Relaxed structures: Rh3Al on amorphous HfO2

The learned potential PET-MAD made the oxide and the electrode by melting and quenching. DFT then relaxed the atoms toward forces of 0.1 eV/Å.

A periodic stack of oxide and electrode (Al21Hf42O84Rh63), relaxed in r2SCAN:
210
Lattice="10.5 0 0 0 10.5 0 0 0 25.9943" pbc="T T T"
Hf 4.308 10.255 0.019
Hf 10.099 9.107 0.122
Hf 5.699 4.335 0.256
Hf 0.968 1.595 0.499
Hf 7.406 1.287 0.626
O 7.598 5.316 0.8
O 9.266 2.381 0.998
O 10.412 4.76 1.053
O 1.155 8.154 1.156
O 5.703 2.536 1.288
O 8.526 10.147 1.252
O 5.902 0.032 1.421
O 2.137 5.799 1.417
O 9.297 7.632 1.457
O 0.568 10.451 1.541
O 6.724 7.579 1.803
O 3.547 9.69 1.852
O 1.209 2.618 2.209
O 5.398 4.99 2.203
Hf 0.446 6.496 2.189
Hf 9.751 3.541 2.739
Hf 8.071 8.797 2.69
Hf 1.791 9.388 2.71
Hf 7.219 5.768 2.9
O 3.789 1.678 3.056
Hf 5.289 3.163 3.122
O 7.521 3.587 3.209
O 9.273 5.474 3.152
Hf 4.983 0.023 3.261
O 1.026 7.772 3.774
Hf 2.16 2.549 3.973
O 6.687 9.596 3.981
O 1.406 0.433 4.061
O 6.143 1.577 4.089
O 9.37 2.054 4.063
O 0.83 4.178 4.131
O 7.882 7.288 4.205
O 3.776 3.851 4.362
O 9.448 9.507 4.372
O 3.808 9.486 4.548
O 6.489 5.224 4.866
Hf 7.561 2.675 5.173
Hf 10.337 0.822 5.291
Hf 0.2 8.146 5.656
Hf 7.67 9.539 5.718
O 1.128 2.306 5.81
Hf 8.132 5.987 5.925
O 10.313 6.173 5.889
O 8.235 0.923 6.029
O 8.892 4.043 5.973
Hf 4.596 4.826 6.012
O 4.713 6.877 6.076
O 5.856 3.198 6.221
Hf 0.64 4.303 6.211
Hf 4.025 8.665 6.349
O 2.545 4.843 6.401
O 2.061 7.998 6.496
O 8.702 7.975 6.494
O 6.012 9.349 6.816
O 10.462 9.932 6.8
Rh 9.899 6.948 8.038
Rh 5.2 2.833 8.128
Al 2.135 7.275 8.211
Rh 4.798 6.859 8.3
Rh 3.034 4.798 8.457
Rh 7.398 6.066 8.587
Al 6.248 8.81 8.593
Al 10.067 9.959 8.585
Al 9.206 4.449 8.975
Rh 1.068 3.203 9.081
Rh 3.322 9.169 9.236
Rh 5.081 0.578 9.307
Al 7.221 2.467 9.31
Rh 9.537 1.794 9.439
Al 3.264 2.279 9.6
Al 5.358 4.77 9.593
Rh 0.807 5.676 9.671
Rh 8.574 8.134 9.739
Rh 1.501 0.457 9.834
Rh 7.564 10.493 9.928
Rh 0.833 8.347 10.1
Rh 3.905 6.657 10.643
Rh 5.299 9.027 10.919
Rh 5.407 2.697 11.029
Rh 7.541 4.418 11.025
Rh 6.606 6.838 10.981
Rh 2.905 4.326 11.082
Rh 10.176 3.835 11.18
Rh 9.709 0.063 11.407
Rh 9.274 6.314 11.419
Rh 3.714 0.622 11.652
Rh 8.156 2.056 11.688
Rh 1.528 2.182 11.716
Al 2.891 8.56 11.76
Rh 1.424 6.485 11.993
Al 6.151 0.491 12.146
Rh 7.683 8.852 12.166
Rh 5.224 5.002 12.293
Rh 1.431 10.241 12.562
Rh 10.221 8.414 12.665
Al 3.739 2.975 13.019
Rh 4.882 7.43 13.011
Al 10.219 1.957 13.416
Rh 8.988 4.149 13.413
Rh 1.336 4.191 13.4
Rh 6.614 3.207 13.52
Rh 7.46 6.442 13.554
Rh 8.069 0.418 13.706
Al 3.179 5.839 13.705
Rh 10.244 6.317 14.075
Rh 1.778 8.138 14.196
Al 3.562 9.881 14.177
Rh 5.053 1.299 14.311
Rh 2.126 1.524 14.32
Rh 6.077 9.265 14.3
Rh 8.589 8.461 14.806
Rh 10.489 10.285 14.774
Rh 5.508 5.315 14.927
Rh 3.282 3.809 15.428
Rh 8.787 2.029 15.624
Rh 0.038 4.194 15.591
Al 7.825 4.357 15.639
Rh 4.048 7.766 15.561
Rh 1.868 6.056 15.879
Al 6.548 7.388 15.992
Al 7.445 10.409 16.114
Rh 6.037 2.796 16.194
Al 0.721 1.889 16.325
Rh 8.988 6.324 16.376
Al 0.237 8.269 16.354
Rh 2.112 10.191 16.438
Al 3.632 1.618 16.484
Rh 4.951 10.046 16.557
Al 4.044 5.694 17.054
Rh 9.927 0.125 17.383
Rh 6.521 5.335 17.545
Rh 8.22 8.519 17.512
Rh 1.759 3.627 17.731
Rh 9.35 3.565 17.729
Rh 7.581 1.59 17.847
Al 0.393 5.754 17.764
Rh 2.368 7.919 17.767
Rh 4.377 3.443 17.971
Rh 5.068 7.725 17.985
Hf 1.78 0.449 18.973
O 0.238 6.211 19.497
O 1.585 2.391 19.571
O 7.072 5.684 19.557
O 8.647 8.52 19.6
O 10.401 10.368 19.61
O 2.17 8.956 19.737
O 5.213 2.949 19.801
Hf 0.234 8.208 19.835
Hf 7.182 3.728 19.854
O 9.194 3.661 19.868
O 7.438 1.524 19.954
O 5.065 7.38 20.166
O 5.854 9.813 20.171
O 3.454 0.62 20.345
Hf 0.504 4.275 20.326
Hf 7.094 7.507 20.43
Hf 8.494 10.452 20.716
Hf 5.484 1.204 20.768
O 2.612 4.397 20.791
Hf 4.073 8.928 20.8
Hf 2.609 2.39 21.453
O 0.167 8.324 21.816
O 0.633 2.913 21.869
O 6.962 3.697 21.92
O 8.075 6.332 21.861
O 7.794 8.933 21.906
O 0.568 5.665 22.041
O 9.534 0.559 22.224
O 6.831 0.772 22.304
O 2.801 7.918 22.308
O 4.416 2.011 22.372
Hf 2.628 5.58 22.423
O 4.632 5.998 22.554
O 4.944 9.232 22.65
O 1.864 0.777 22.767
Hf 6.526 5.443 23.008
Hf 9.761 6.733 23.182
O 2.654 3.711 23.263
Hf 1.554 9.279 23.305
Hf 0.018 1.779 23.366
Hf 7.004 2.328 23.616
O 6.442 7.446 23.568
Hf 6.872 9.532 23.59
O 8.937 2.989 23.735
Hf 4.355 7.615 23.997
O 5.551 3.781 24.092
Hf 3.839 2.523 24.382
O 8.067 5.665 24.381
O 2.714 6.253 24.402
O 0.315 8.161 24.37
O 0.027 5.538 24.636
O 3.052 9.151 24.716
O 7.734 0.639 24.76
O 5.298 1.128 24.8
O 0.267 0.282 24.925
O 8.365 8.501 24.905
O 0.694 3.066 25.125
O 5.604 8.837 25.312
O 5.37 6.174 25.365
Hf 9.168 4.187 25.497
O 7.313 3.118 25.569
Hf 1.841 4.976 25.696
O 2.851 1.273 25.777
Hf 7.106 7.168 25.78
O 3.621 3.904 25.867

A periodic stack of oxide and electrode (Al21Hf42O84Rh63), relaxed in r2SCAN:
210
Lattice="10.5 0 0 0 10.5 0 0 0 25.695" pbc="T T T"
O 6.62 0.981 0.044
O 9.319 0.136 0.144
O 3.185 3.85 0.059
Hf 2.515 1.888 0.396
O 8.175 3.416 0.499
O 1.26 5.836 0.513
Hf 5.567 6.986 0.544
Hf 6.188 2.882 0.709
Hf 5.1 10.341 0.698
O 1.021 8.468 0.996
O 3.901 8.644 0.965
O 3.743 6.225 1.078
O 6.561 8.791 1.076
O 9.369 5.528 1.198
O 4.383 1.788 1.423
O 9.084 8.3 1.408
Hf 10.144 3.648 1.65
O 1.836 0.5 1.786
Hf 10.261 10.071 1.833
O 6.888 6.298 1.925
O 1.693 3.069 2.019
Hf 0.074 6.914 2.082
O 9.894 1.703 2.201
O 5.145 4.132 2.224
Hf 3.199 4.597 2.203
O 6.801 2.34 2.653
O 5.198 10.34 2.708
Hf 7.513 8.212 2.912
O 8.426 10.196 2.904
O 0.55 5.092 3.139
Hf 3.607 8.987 3.158
O 1.922 7.608 3.273
Hf 6.794 4.721 3.409
O 8.686 3.841 3.543
O 5.203 7.884 3.49
Hf 1.686 1.502 3.617
Hf 8.442 1.555 3.713
Hf 5.059 1.714 3.725
O 9.263 7.293 3.714
O 0.487 10.221 3.845
O 3.25 2.915 3.961
O 3.386 5.526 3.966
O 3.366 0.332 4.153
O 0.198 2.47 4.538
O 6.969 6.325 4.551
O 6.666 1.047 4.791
O 5.636 3.826 4.782
Hf 10.385 4.334 4.898
O 7.321 8.764 4.879
Hf 2.229 6.876 5.154
O 3.369 8.555 5.266
Hf 5.494 7.57 5.547
O 9.014 0.851 5.572
Hf 3.815 4.167 5.598
O 1.714 4.849 5.742
Hf 8.662 7.276 5.765
O 0.454 7.848 5.771
Hf 0.088 10.006 5.835
O 1.687 0.75 5.983
O 4.447 1.829 5.983
O 9.2 5.374 6.087
O 4.093 6.189 6.236
O 5.404 9.511 6.34
Hf 7.307 10.355 6.348
Hf 3.531 0.01 6.369
O 8.903 9.123 6.762
O 6.939 7.116 6.898
Rh 8.275 2.39 7.188
Al 5.374 2.297 7.467
Rh 1.52 4.229 7.779
Rh 1.047 8.333 7.828
Rh 9.346 4.868 8.124
Rh 1.431 0.508 8.208
Al 10.437 2.485 8.15
Rh 6.794 4.157 8.483
Rh 3.931 6.685 8.514
Rh 5.318 9.271 8.506
Rh 4.059 3.964 8.645
Rh 9.355 10.421 8.67
Rh 6.794 0.985 8.941
Rh 6.817 6.939 8.898
Al 1.583 6.24 9.07
Rh 9.405 7.612 9.095
Al 2.987 8.96 9.11
Rh 3.982 0.982 9.2
Al 2.184 2.621 9.699
Al 8.422 2.993 9.806
Al 7.488 9.177 9.825
Rh 0.848 9.379 10.216
Al 5.5 2.705 10.271
Rh 0.334 4.362 10.262
Rh 10.386 1.463 10.444
Rh 5.558 5.289 10.503
Rh 8.369 5.515 10.484
Al 4.906 7.794 10.548
Rh 3.039 4.687 11.044
Rh 5.508 10.298 10.983
Al 0.015 7.053 11.096
Rh 2.595 7.262 11.158
Rh 9.178 9.669 11.544
Rh 7.459 1.56 11.589
Rh 3.004 9.899 11.563
Rh 6.997 7.547 11.659
Rh 3.567 1.864 11.819
Rh 1.308 2.914 12.224
Rh 9.219 3.416 12.256
Rh 5.521 3.5 12.591
Al 0.868 0.519 12.686
Al 7.311 5.116 12.677
Rh 0.89 5.425 12.806
Rh 4.824 6.147 12.934
Al 7.118 9.862 12.914
Rh 9.097 6.821 12.989
Rh 1.012 8.535 13.008
Rh 4.84 8.803 13.085
Al 3.188 4.091 13.418
Rh 9.037 1.034 13.603
Rh 5.431 1.055 13.552
Al 2.723 7.033 13.816
Rh 9.238 9.046 14.125
Al 2.914 9.946 14.141
Rh 7.458 2.906 14.319
Al 0.157 2.827 14.415
Rh 6.982 7.819 14.382
Rh 2.706 1.868 14.536
Rh 9.229 4.862 14.591
Rh 6.42 5.385 14.957
Rh 5.007 3.19 15.125
Al 0.066 7.092 15.078
Rh 0.524 0.109 15.257
Rh 1.353 4.996 15.417
Rh 3.804 5.393 15.421
Rh 7.394 10.204 15.472
Rh 4.662 7.763 15.563
Rh 4.655 10.392 15.845
Rh 2.013 8.42 15.942
Rh 9.085 1.822 16.182
Rh 8.348 6.46 16.421
Rh 6.401 1.643 16.523
Rh 9.505 8.775 16.626
Rh 1.133 2.363 16.657
Rh 7.341 3.922 16.819
Rh 3.784 2.28 17.019
Rh 9.869 4.238 17.014
Rh 6.723 8.356 17.048
Al 2.423 0.104 17.155
Al 3.129 6.765 17.521
Rh 4.7 4.772 17.648
Rh 0.579 6.504 17.562
Al 2.177 4.345 17.826
Rh 4.32 8.829 17.885
O 6.653 4.562 18.701
O 2.265 0.536 18.935
Hf 8.04 6.222 19.119
O 9.929 7.148 19.175
O 7.109 7.994 19.158
Hf 0.905 2.057 19.347
O 1.582 4.031 19.595
O 4.965 9.873 19.634
O 9.647 1.785 20.014
Hf 0.66 5.988 20.334
Hf 3.707 0.688 20.445
O 4.327 2.753 20.359
Hf 5.956 4.033 20.534
O 9.27 5.158 20.474
Hf 6.552 9.102 20.723
O 8.598 9.83 20.8
O 6.737 5.872 20.887
O 2.682 5.993 20.981
O 1.981 1.915 21.12
O 7.482 3.076 21.31
Hf 2.778 3.861 21.409
Hf 8.448 1.222 21.504
O 2.688 9.534 21.453
O 6.458 0.536 21.58
O 0.696 7.575 21.674
O 4.993 7.926 21.759
O 0.698 4.622 22.122
O 4.706 4.65 22.154
Hf 2.95 7.629 22.175
O 7.681 8.025 22.199
Hf 9.702 8.799 22.242
Hf 9.017 4.361 22.284
O 4.108 0.894 22.466
O 0.16 0.056 22.726
O 9.474 2.529 22.846
Hf 6.334 6.702 22.788
Hf 2.427 0.08 23.253
O 7.377 5.003 23.331
O 2.664 3.522 23.387
O 8.102 0.438 23.556
Hf 5.846 0.835 23.59
O 2.331 6.276 23.858
O 2.606 8.739 23.957
O 9.709 5.184 24.102
O 9.459 8.453 24.126
Hf 4.441 4.452 24.194
O 4.819 6.561 24.239
Hf 9.959 1.277 24.337
O 5.545 2.764 24.297
Hf 1.17 4.707 24.301
O 5.935 9.493 24.379
O 1.359 0.868 24.767
O 3.813 0.617 24.925
O 7.25 7.151 24.888
Hf 7.94 9.214 25.132
Hf 8.085 5.316 25.34
O 0.366 3.045 25.443
O 6.005 4.859 25.628
Hf 2.422 7.471 25.65

A periodic stack of oxide and electrode (Al21Hf42O84Rh63), relaxed in r2SCAN:
210
Lattice="10.5 0 0 0 10.5 0 0 0 25.4088" pbc="T T T"
Hf 0.734 3.599 -0.002
Hf 0.809 0.107 0.083
O 8.956 0.278 0.447
O 0.101 8.747 0.371
Hf 4.513 5.43 0.519
Hf 7.43 3.502 0.593
O 8.885 6.926 0.594
O 2.647 7.127 0.58
O 6.99 8.782 0.674
O 6.736 5.324 0.823
O 5.19 1.18 1.097
Hf 3.559 2.618 1.128
Hf 0.547 6.971 1.168
O 9.596 3.176 1.592
O 2.218 9.723 1.558
O 5.131 7.01 1.719
Hf 7.2 7.055 1.844
O 1.66 3.228 1.893
Hf 3.831 8.55 1.853
O 0.479 0.818 2.002
O 4.209 4.371 2.208
Hf 9.022 1.222 2.304
O 7.226 2.56 2.331
O 0.054 5.614 2.613
O 7.445 0.063 2.837
O 4.718 9.935 2.957
Hf 5.758 1.247 3.07
O 3.823 2.033 3.111
O 0.614 8.003 3.052
O 8.549 7.973 3.067
Hf 1.168 9.891 3.298
Hf 0.387 3.708 3.421
O 7.186 5.669 3.681
O 3.178 7.978 3.776
O 9.185 2.459 4.045
Hf 3.918 3.83 4.136
O 9.777 10.432 4.053
Hf 9.851 6.775 4.25
O 6.101 8.275 4.331
O 2.131 4.811 4.358
Hf 7.824 9.364 4.436
O 5.906 2.894 4.539
Hf 7.748 3.948 4.601
O 2.531 10.398 4.675
O 9.632 4.819 4.799
O 1.018 2.25 4.904
O 4.607 5.547 4.924
Hf 4.385 9.457 4.949
O 6.048 0.293 5.002
Hf 2.791 6.597 5.199
O 8.334 7.504 5.447
Hf 6.212 6.661 5.527
O 0.852 7.241 5.648
Hf 9.707 1.326 5.772
O 3.798 2.776 5.932
O 4.323 7.769 6.093
Hf 2.34 1.358 6.191
O 7.088 4.904 6.25
O 8.45 10.204 6.199
O 7.921 2.355 6.282
Hf 5.575 1.805 6.407
O 0.695 0.186 6.639
O 4.119 0.293 6.604
Rh 8.584 7.08 7.437
Al 0.658 7.316 7.492
Al 8.032 9.647 7.833
Rh 3.532 7.076 7.888
Al 8.101 2.494 8.101
Al 7.051 5.03 8.067
Rh 10.055 5.036 8.127
Rh 0.501 2.77 8.286
Al 2.109 5.189 8.366
Rh 6.171 7.43 8.407
Al 0.873 10.441 8.41
Rh 3.138 3 8.629
Rh 3.475 0.27 8.739
Rh 5.769 2.71 8.825
Rh 6.183 0.006 9.062
Rh 4.839 5.047 9.155
Rh 9.69 8.61 9.261
Rh 9.368 1.004 9.445
Rh 1.888 8.427 9.384
Rh 8.427 6.315 9.88
Al 4.575 8.626 9.911
Rh 1.732 1.631 10.348
Al 9.576 3.861 10.323
Rh 0.654 6.082 10.291
Al 7.305 8.56 10.309
Rh 3.294 6.499 10.543
Rh 7.051 4.259 10.578
Rh 7.103 1.733 10.767
Al 2.421 4.089 10.754
Rh 4.397 1.775 10.872
Rh 0.508 9.915 11.037
Rh 5.957 6.641 11.068
Rh 3.085 10.025 11.241
Rh 8.541 10.24 11.522
Al 9.646 7.575 11.704
Rh 4.723 4.399 11.765
Rh 5.808 10.205 11.807
Al 10.296 1.734 12.038
Rh 1.673 7.874 12.045
Rh 0.446 4.202 12.318
Rh 8.296 5.665 12.505
Rh 8.36 3.053 12.595
Rh 4.259 8.011 12.705
Rh 2.938 2.771 12.796
Rh 7.448 8.302 12.942
Rh 2.606 5.581 12.962
Rh 5.685 2.287 13.072
Rh 1.54 0.428 13.18
Al 7.643 0.772 13.487
Al 5.916 6.191 13.55
Rh 9.997 9.236 13.471
Al 4.048 10.382 13.564
Rh 0.221 6.662 14.014
Rh 0.952 2.638 14.342
Rh 6.998 4.174 14.509
Rh 4.317 4.292 14.459
Rh 2.067 8.675 14.48
Al 9.556 4.449 14.572
Rh 3.764 6.8 15.014
Rh 8.189 6.785 14.963
Rh 5.915 8.261 15.048
Rh 5.697 0.634 15.186
Rh 10.44 0.563 15.317
Rh 8.049 9.692 15.262
Rh 2.674 0.882 15.41
Rh 1.725 4.946 15.353
Rh 8.257 1.93 15.713
Rh 10.186 8.364 15.964
Al 3.033 3.04 16.244
Rh 3.94 9.353 16.233
Rh 5.746 3.283 16.478
Rh 6.173 5.953 16.508
Rh 0.01 3.136 16.59
Rh 10.233 5.936 16.659
Rh 8.187 4.309 16.772
Rh 2.033 7.432 16.861
Al 1.465 9.885 16.884
Rh 3.715 5.264 17.049
Rh 4.585 1.212 17.35
Al 7.973 7.723 17.289
Rh 6.369 9.585 17.34
Rh 9.136 10.259 17.504
Al 4.677 7.581 17.68
Al 7.18 1.431 17.803
O 0.808 10.268 18.528
Hf 1.216 4.407 18.788
O 0.028 6.064 18.801
O 3.15 4.574 18.946
O 3.424 1.288 19.048
O 8.602 7.664 19.024
Hf 0.259 8.267 19.105
Hf 4.976 5.203 19.475
O 4.563 7.404 19.48
O 7.333 1.573 19.577
O 0.879 2.571 19.639
O 5.493 3.332 19.937
Hf 1.78 0.787 20.008
O 9.2 3.996 19.993
Hf 5.197 1.311 20.106
Hf 7.787 9.269 20.09
O 5.756 9.821 20.271
O 6.931 5.399 20.411
Hf 8.97 6.024 20.354
O 1.917 9.072 20.561
Hf 4.03 8.849 20.76
O 9.664 9.63 20.765
Hf 7.4 3.307 20.875
O 1.488 4.747 20.937
O 10.488 7.287 20.9
O 3.585 0.401 21.336
O 7.386 7.704 21.276
O 4.294 5.541 21.388
Hf 0.126 3.284 21.554
O 6.249 1.803 21.847
O 1.195 1.436 21.888
O 8.885 2.321 22.098
O 9.327 5.139 22.171
Hf 6.095 6.409 22.317
Hf 0.436 8.689 22.305
O 4.652 8.159 22.459
Hf 2.637 5.048 22.57
O 6.548 4.32 22.663
O 3.612 3.067 22.764
O 1.958 7.01 22.878
Hf 2.81 1.169 23.155
O 1.087 3.839 23.287
Hf 5.497 2.784 23.41
O 9.751 7.61 23.482
O 10.038 10.09 23.614
O 2.101 9.655 23.651
O 4.711 0.842 23.796
Hf 8.791 1.229 23.781
O 7.464 10.048 23.757
O 7.274 6.747 23.853
Hf 9.026 5.763 24.036
O 4.371 6.117 23.965
Hf 3.302 7.925 24.072
O 0.034 1.833 24.641
O 7.054 1.91 24.68
O 8.861 3.848 24.656
Hf 8.695 8.781 24.871
Hf 5.951 10.412 25.11
O 2.431 1.506 25.185
O 0.337 5.556 25.168
O 2.817 4.258 25.331
O 4.43 9.084 25.33
O 5.264 3.537 25.358

A periodic stack of oxide and electrode (Al21Hf42O84Rh63), relaxed in r2SCAN:
210
Lattice="10.5 0 0 0 10.5 0 0 0 26.0248" pbc="T T T"
Hf 3.6 3.72 0.041
Hf 6.094 1.506 0.066
Hf 3.482 9.011 0.067
Hf 5.938 6.634 0.443
O 9.944 7.881 0.366
O 2.311 0.116 0.685
O 1.957 5.236 0.731
O 4.829 0.012 1.045
O 7.089 8.251 0.999
O 7.494 0.392 1.141
O 9.864 4.812 1.228
O 1.891 7.927 1.208
O 5.122 2.809 1.344
O 7.333 5.394 1.304
O 4.472 5.319 1.443
O 0.136 2.151 1.465
O 4.483 7.909 1.521
O 9.939 10.055 1.57
O 2.699 2.779 1.808
Hf 0.95 3.918 2.127
Hf 3.032 6.667 2.308
Hf 0.113 8.229 2.343
Hf 3.368 0.792 2.478
O 8.172 2.919 2.488
Hf 6.249 9.482 2.464
Hf 9.038 1.182 2.564
Hf 8.33 4.839 2.991
O 9.203 6.857 3.036
Hf 4.516 3.892 3.051
O 2.597 4.789 3.293
O 1.871 10.348 3.265
O 1.27 6.848 3.469
O 4.627 10.073 3.586
O 7.717 10.432 3.607
O 6.314 4.514 3.668
O 6.279 8.085 3.803
O 10.38 3.997 3.869
O 3.981 2.176 4.032
O 3.706 7.092 4.171
O 10.189 8.949 4.307
O 9.938 1.202 4.413
O 8.22 5.412 5.05
Hf 2.31 5.858 5.107
Hf 9.477 7.046 5.069
Hf 4.889 8.61 5.134
O 4.194 4.623 5.181
Hf 1.289 10.138 5.173
Hf 8.502 10.17 5.465
O 1.79 1.556 5.635
Hf 0.193 2.801 5.579
Hf 6.272 4.987 5.679
O 2.929 9.222 5.71
Hf 3.513 2.768 5.914
O 1.837 4.008 5.953
O 0.639 6.53 6.029
O 8.279 8.244 6.038
O 5.53 6.786 6.144
O 6.191 9.969 6.118
O 8.017 1.389 6.338
O 5.746 3.085 6.347
O 10.291 10.183 6.623
Hf 6.209 1.249 7.207
O 4.068 1.386 7.272
Rh 9.229 2.418 7.715
Al 4.918 6.968 7.783
Rh 2.679 8.665 7.794
Rh 6.98 3.863 8.073
Rh 0.449 6.932 8.088
Rh 8.257 8.317 8.132
Rh 5.757 9.227 8.197
Al 0.117 9.421 8.222
Al 3.476 0.31 8.598
Al 7.564 6.103 8.858
Rh 2.9 6.314 8.942
Rh 9.421 4.487 9.091
Rh 1.178 2.968 9.37
Rh 7.22 1.317 9.635
Al 5.246 3.152 9.716
Rh 1.218 0.33 9.942
Rh 5.389 5.836 9.901
Al 4.061 8.246 9.905
Al 9.662 1.95 10.188
Rh 9.383 7.168 10.193
Rh 0.895 5.489 10.274
Rh 1.377 8.177 10.31
Rh 6.911 8.199 10.332
Rh 9.096 9.919 10.266
Rh 3.185 4.296 10.439
Rh 5.206 10.309 10.544
Rh 3.287 1.754 10.601
Rh 7.458 3.858 10.711
Rh 2.924 9.833 11.619
Al 7.434 6.141 11.743
Al 2.876 6.59 11.77
Rh 5.843 2.073 11.886
Rh 9.717 4.386 11.893
Al 7.221 10.383 11.941
Rh 0.967 2.076 12.098
Rh 5.045 4.619 12.197
Rh 4.882 7.901 12.237
Rh 0.353 6.817 12.425
Rh 8.633 8.315 12.42
Rh 0.328 9.905 12.422
Rh 8.755 1.874 12.471
Rh 1.815 4.499 12.715
Rh 3.514 2.419 13.052
Rh 7.405 3.892 13.347
Rh 4.931 10.353 13.369
Rh 2.172 8.281 13.678
Al 2.4 0.316 13.885
Rh 6.19 6.175 13.893
Rh 8.865 6.086 14.035
Al 6.715 8.568 14.029
Rh 8.554 10.363 14.097
Al 6.585 1.626 14.221
Al 10.147 3.778 14.222
Rh 3.617 6.021 14.162
Rh 0.209 1.326 14.52
Rh 10.159 8.272 14.524
Rh 5.103 3.848 14.671
Rh 0.941 5.874 14.838
Rh 2.538 3.659 15.09
Rh 4.305 1.579 15.45
Rh 8.457 2.461 15.556
Al 7.139 4.776 15.743
Rh 3.756 9.575 15.766
Rh 6.345 10.209 15.818
Al 2.499 7.448 16.01
Rh 5.248 7.416 15.969
Rh 7.892 7.561 16.091
Rh 1.103 9.708 16.062
Al 2.09 1.338 16.526
Al 8.871 9.704 16.487
Rh 0.579 3.444 16.611
Rh 9.302 5.223 16.57
Al 4.509 5.2 16.781
Rh 5.957 2.975 17.045
Rh 0.127 7.378 16.968
Rh 10.11 1.12 17.209
Rh 2.152 5.478 17.427
Rh 3.354 3.056 17.612
Rh 4.719 0.452 17.758
Al 8.4 3.29 17.849
Rh 6.731 5.955 17.827
Rh 7.452 0.846 17.85
Al 6.264 8.724 17.94
Rh 3.754 8.193 18.015
Hf 0.677 9.539 18.847
O 0.175 7.561 19.104
O 8.982 3.241 19.531
O 2.513 9.347 19.558
O 3.166 3.47 19.707
O 6.343 8.586 19.804
O 4.37 0.884 19.862
O 0.87 1.058 19.891
O 7.625 5.869 19.948
O 4.109 7.196 19.943
O 7.467 0.856 19.995
Hf 2.941 5.421 19.962
O 9.486 9.763 20.001
O 6.265 3.543 20.276
Hf 9.435 1.361 20.383
Hf 4.26 9.339 20.537
Hf 2.58 1.785 20.567
Hf 5.929 6.555 20.762
Hf 5.872 1.754 20.926
Hf 10.449 6.886 20.918
O 1.276 5.297 21.043
Hf 8.003 4.147 21.07
Hf 7.813 9.403 21.121
O 4.408 5.258 21.532
O 5.9 10.313 21.835
O 2.936 0.208 21.886
O 9.449 2.745 21.949
O 8.971 7.888 21.857
O 1.142 8.07 21.864
O 9.429 5.389 22.115
O 8.66 0.388 22.231
O 4.308 2.462 22.185
O 1.768 2.638 22.299
O 6.551 7.848 22.251
O 6.796 5.366 22.374
O 4.056 8.444 22.372
O 6.913 2.771 22.635
Hf 0.464 4.1 22.87
Hf 5.228 4.163 23.018
Hf 2.266 9.085 23.054
Hf 8.097 6.729 23.357
Hf 3.075 1.507 23.654
Hf 8.434 1.786 23.726
Hf 5.745 9.215 23.653
O 1.442 0.249 24.049
O 1.416 5.339 24.021
O 7.777 8.496 24.345
O 3.944 10.166 24.348
O 9.745 3.308 24.409
O 6.72 0.394 24.486
O 4.388 4.898 24.655
O 9.514 6.04 24.695
O 4.59 2.326 24.837
O 2.131 8.006 24.763
O 6.989 5.776 24.895
O 9.448 0.517 25.09
O 5.056 7.954 25.092
O 2.044 2.581 25.153
O 7.455 2.837 25.412
Hf 0.899 6.533 25.51
Hf 8.488 4.583 25.765
Hf 0.781 1.077 25.855
Hf 8.551 9.364 26.018
